Relaxed structures: P21/c Bi2O3(010) on Pcca BiGaO3(001)

2 cells of Bi2O3(010) on 3 of BiGaO3(001), with [001] along [1-10]; the film is strained by +3.6% and −0.1% in the plane and −1.8% along its normal. The learned potential PET-MAD placed the film on the substrate, for up to three pairs of terminations. DFT then relaxed up to 6 Å on each side of the interface, with the rest of the substrate held and the rest of the film rigid, and the same atoms of each slab alone.

The interface (64 Bi, 24 Ga and 132 O atoms), relaxed in r2SCAN+rVV10:
220
Lattice="5.1431 5.4134 0 -10.2863 5.4134 0 0 0 53.76" pbc="T T F"
O -1.746 3.028 7.022
O -6.889 8.441 7.022
O -1.746 8.442 7.022
Bi -5.417 4.145 8.032
Bi -0.274 4.145 8.032
Bi -5.417 9.559 8.032
Ga -2.434 2.04 8.363
Ga -7.577 7.453 8.363
Ga -2.434 7.453 8.363
O 0.916 2.176 8.68
O -4.228 7.589 8.68
O 0.916 7.589 8.68
O -6.655 5.956 8.952
O -1.512 5.956 8.952
O 3.631 5.956 8.952
O -1.524 3.261 9.648
O -6.667 8.675 9.648
O -1.524 8.675 9.648
O -4.262 4.848 10.143
O 0.881 4.848 10.143
O -4.262 10.261 10.143
Bi -0.081 1.34 10.45
Bi -5.224 6.753 10.45
Bi -0.081 6.754 10.45
Ga -7.834 4.161 10.793
Ga -2.691 4.161 10.793
Ga 2.452 4.161 10.793
O -3.263 2.678 11.806
O 1.88 2.678 11.806
O -3.263 8.092 11.806
O -6.973 5.403 11.866
O -1.83 5.403 11.866
O 3.313 5.403 11.866
Ga -2.572 1.353 12.919
Ga -7.715 6.767 12.919
Ga -2.572 6.767 12.919
Bi -5.143 4.06 13.184
Bi 0 4.06 13.184
Bi -5.143 9.473 13.184
O -1.187 2.194 13.805
O -9.099 5.926 13.805
O -3.956 5.926 13.805
O 1.187 5.926 13.805
O -6.33 7.608 13.805
O -1.187 7.608 13.805
O -3.956 3.219 14.813
O 1.187 3.219 14.813
O -6.33 4.901 14.813
O -1.187 4.901 14.813
O 3.956 4.901 14.813
O -3.956 8.632 14.813
Bi 0 1.353 15.434
Bi -5.143 6.767 15.434
Bi 0 6.767 15.434
Ga -7.715 4.06 15.699
Ga -2.572 4.06 15.699
Ga 2.572 4.06 15.699
O -1.854 2.707 16.778
O -8.432 5.413 16.778
O -3.289 5.413 16.778
O 1.854 5.413 16.778
O -6.997 8.12 16.778
O -1.854 8.12 16.778
Ga -2.572 1.353 17.858
Ga -7.715 6.767 17.858
Ga -2.572 6.767 17.858
Bi -5.143 4.06 18.123
Bi 0 4.06 18.123
Bi -5.143 9.473 18.123
O -3.956 2.194 18.744
O 1.187 2.194 18.744
O -6.33 5.926 18.744
O -1.187 5.926 18.744
O 3.956 5.926 18.744
O -3.956 7.608 18.744
O -1.187 3.219 19.752
O -9.099 4.901 19.752
O -3.956 4.901 19.752
O 1.187 4.901 19.752
O -6.33 8.632 19.752
O -1.187 8.632 19.752
Bi 0 1.353 20.373
Bi -5.143 6.767 20.373
Bi 0 6.767 20.373
Ga -7.715 4.06 20.638
Ga -2.572 4.06 20.638
Ga 2.572 4.06 20.638
O -3.372 2.678 21.626
O 1.846 2.697 21.693
O -3.269 8.078 21.674
O -1.911 5.345 21.817
O -7.001 5.354 21.756
O 3.245 5.397 21.757
Ga -2.501 1.472 22.719
Ga -7.662 6.811 22.802
Ga -2.49 6.853 22.798
Bi -5.142 4.145 23.008
Bi 0.007 4.047 23.09
Bi -5.038 9.521 23.135
O -1.014 2.252 23.401
O -6.077 7.467 23.468
O -0.922 7.58 23.487
O -9.016 5.978 23.702
O -3.675 5.908 23.904
O 1.537 5.984 23.939
O -3.668 3.244 24.535
O 1.427 3.242 24.616
O -3.676 8.514 24.553
O -6.134 4.844 24.752
O 4.216 4.718 24.913
O -0.978 4.932 24.89
Ga 2.431 4.703 25.119
Ga -2.773 4.737 25.19
Bi -5.065 6.82 25.424
Bi 0.238 7.037 25.368
Bi 0.316 1.465 25.545
Ga -7.698 4.151 25.558
O -8.388 5.728 26.265
O -3.602 5.551 26.571
O 1.875 5.661 26.567
O -2.042 8.812 27.175
O 0.694 2.659 27.676
Bi 0.322 4.797 27.918
Bi -7.112 5.372 28.175
Bi 3.868 4.429 29.047
Bi -3.826 4.602 29.076
O -9.038 5.353 29.102
O 0.455 7.107 29.098
O -1.732 5.239 29.19
O -7.174 7.507 29.424
O 1.671 4.592 29.553
Bi -1.677 7.293 29.718
O -1.463 1.041 29.794
Bi 0.881 1.939 29.763
O -4.066 6.546 29.905
O -6.199 4.748 30.098
Bi 1.74 6.745 30.753
O -3.197 3.526 30.911
O -5.732 9.196 30.934
Bi -5.957 6.848 31.064
O -0.969 6.526 31.644
O -8.391 6.385 31.8
Bi -3.392 9.61 31.825
Bi -0.954 4.129 31.85
O 1.076 3.896 32.884
Bi -4.347 4.687 32.99
Bi 3.441 4.718 32.982
O -1.007 2.022 33.089
O -6.624 3.953 33.053
O -3.579 7.436 33.089
O -2.074 4.61 33.577
O -4.645 10.023 33.577
Bi 1.222 1.93 33.711
Bi -1.35 7.343 33.711
O -4.169 2.728 33.766
O -6.74 8.141 33.766
Bi -2.179 2.469 34.83
Bi -4.75 7.882 34.83
O -4.933 5.661 34.92
O 2.781 5.661 34.92
O 0.204 2.955 35.7
O -2.368 8.368 35.7
Bi -7.325 5.174 35.791
Bi 0.389 5.174 35.791
Bi -3.929 4.635 36.911
Bi 3.786 4.635 36.911
O -9.309 5.429 36.857
O -1.594 5.429 36.857
O -7.219 7.316 37.043
O 0.495 7.316 37.043
O -6.15 4.729 37.532
O 1.564 4.729 37.532
O -1.49 1.202 37.719
Bi 0.835 1.997 37.663
O -4.062 6.615 37.719
Bi -1.736 7.41 37.663
Bi -6.051 6.874 38.788
Bi 1.663 6.874 38.788
O -3.286 3.676 38.878
O -5.858 9.089 38.878
Bi -0.908 4.166 39.745
O -8.434 6.386 39.656
O -0.719 6.386 39.656
Bi -3.479 9.579 39.745
O -6.632 3.907 40.809
O 1.083 3.907 40.809
Bi -4.307 4.706 40.867
Bi 3.408 4.706 40.867
O -1.007 2.022 41
O -3.579 7.436 41
O -2.074 4.61 41.488
O -4.645 10.023 41.488
Bi 1.222 1.93 41.622
Bi -1.35 7.343 41.622
O -4.169 2.728 41.676
O -6.74 8.141 41.676
Bi -2.212 2.459 42.712
Bi -4.784 7.873 42.712
O -5.001 5.698 42.777
O 2.714 5.698 42.777
O 0.267 2.917 43.723
O -2.305 8.33 43.723
Bi -7.229 5.219 43.777
Bi 0.485 5.219 43.777
O -9.3 5.558 44.749
O -1.585 5.558 44.749
Bi -3.745 4.619 44.931
Bi 3.97 4.619 44.931
O -7.135 7.242 44.982
O 0.579 7.242 44.982
O -6.032 4.673 45.433
O 1.683 4.673 45.433
Bi 0.872 2.104 45.563
Bi -1.7 7.517 45.563
O -1.411 1.23 45.719
O -3.982 6.643 45.719
O -3.189 3.628 46.719
Bi -5.86 6.96 46.679
Bi 1.855 6.96 46.679
O -5.76 9.041 46.719

The strained slab of P21/c Bi2O3(010) alone (40 Bi and 60 O atoms), relaxed in r2SCAN+rVV10:
100
Lattice="5.1431 5.4134 0 -10.2863 5.4134 0 0 0 32" pbc="T T F"
O 0.104 3.025 6.594
Bi -7.524 5.115 6.635
Bi 0.191 5.115 6.635
O -2.468 8.438 6.594
O -9.403 5.417 7.59
O -1.688 5.417 7.59
Bi -3.97 4.544 7.734
Bi 3.744 4.544 7.734
O -7.347 7.357 7.865
O 0.368 7.357 7.865
O -6.245 4.813 8.33
O 1.469 4.812 8.33
Bi 0.646 2.03 8.376
Bi -1.925 7.444 8.375
O -1.518 1.089 8.53
O -4.089 6.502 8.53
Bi -6.149 6.84 9.527
Bi 1.566 6.839 9.527
O -3.357 3.719 9.556
O -5.929 9.133 9.557
O -8.381 6.343 10.521
O -0.667 6.343 10.521
Bi -0.885 4.178 10.572
Bi -3.456 9.591 10.572
O -6.642 3.901 11.602
O 1.073 3.901 11.602
Bi -4.317 4.72 11.688
Bi 3.398 4.72 11.688
O -1.016 2.02 11.801
O -3.587 7.434 11.801
O -2.082 4.608 12.289
O -4.654 10.021 12.289
Bi 1.213 1.928 12.423
Bi -1.358 7.341 12.423
O -4.177 2.725 12.478
O -6.748 8.139 12.478
Bi -2.187 2.466 13.542
Bi -4.758 7.88 13.542
O -4.942 5.659 13.632
O 2.773 5.659 13.632
O 0.196 2.953 14.412
O -2.376 8.366 14.412
Bi -7.334 5.172 14.504
Bi 0.381 5.172 14.504
Bi -3.937 4.633 15.623
Bi 3.778 4.633 15.623
O -9.317 5.427 15.569
O -1.602 5.427 15.569
O -7.228 7.314 15.755
O 0.487 7.314 15.755
O -6.159 4.726 16.244
O 1.556 4.726 16.244
O -1.498 1.2 16.431
Bi 0.827 1.994 16.375
O -4.07 6.613 16.431
Bi -1.745 7.408 16.375
Bi -6.06 6.872 17.5
Bi 1.655 6.872 17.5
O -3.294 3.674 17.59
O -5.866 9.087 17.59
O -8.442 6.384 18.368
O -0.727 6.384 18.368
Bi -0.916 4.164 18.457
Bi -3.487 9.577 18.457
O -6.64 3.905 19.521
O 1.074 3.905 19.521
Bi -4.315 4.704 19.579
Bi 3.4 4.704 19.579
O -1.016 2.02 19.712
O -3.587 7.434 19.712
O -2.082 4.608 20.2
O -4.654 10.021 20.2
Bi 1.213 1.928 20.334
Bi -1.358 7.341 20.334
O -4.177 2.725 20.389
O -6.748 8.139 20.389
Bi -2.22 2.457 21.424
Bi -4.792 7.87 21.424
O -5.009 5.696 21.489
O 2.706 5.696 21.489
O 0.258 2.914 22.435
O -2.313 8.328 22.435
Bi -7.238 5.217 22.489
Bi 0.477 5.217 22.489
O -9.308 5.556 23.462
O -1.593 5.556 23.462
Bi -3.753 4.616 23.643
Bi 3.961 4.616 23.643
O -7.143 7.24 23.694
O 0.571 7.24 23.694
O -6.04 4.671 24.145
O 1.675 4.671 24.145
Bi 0.863 2.101 24.275
Bi -1.708 7.515 24.275
O -1.419 1.228 24.431
O -3.99 6.641 24.431
O -3.197 3.626 25.432
Bi -5.868 6.958 25.391
Bi 1.847 6.958 25.391
O -5.769 9.039 25.432
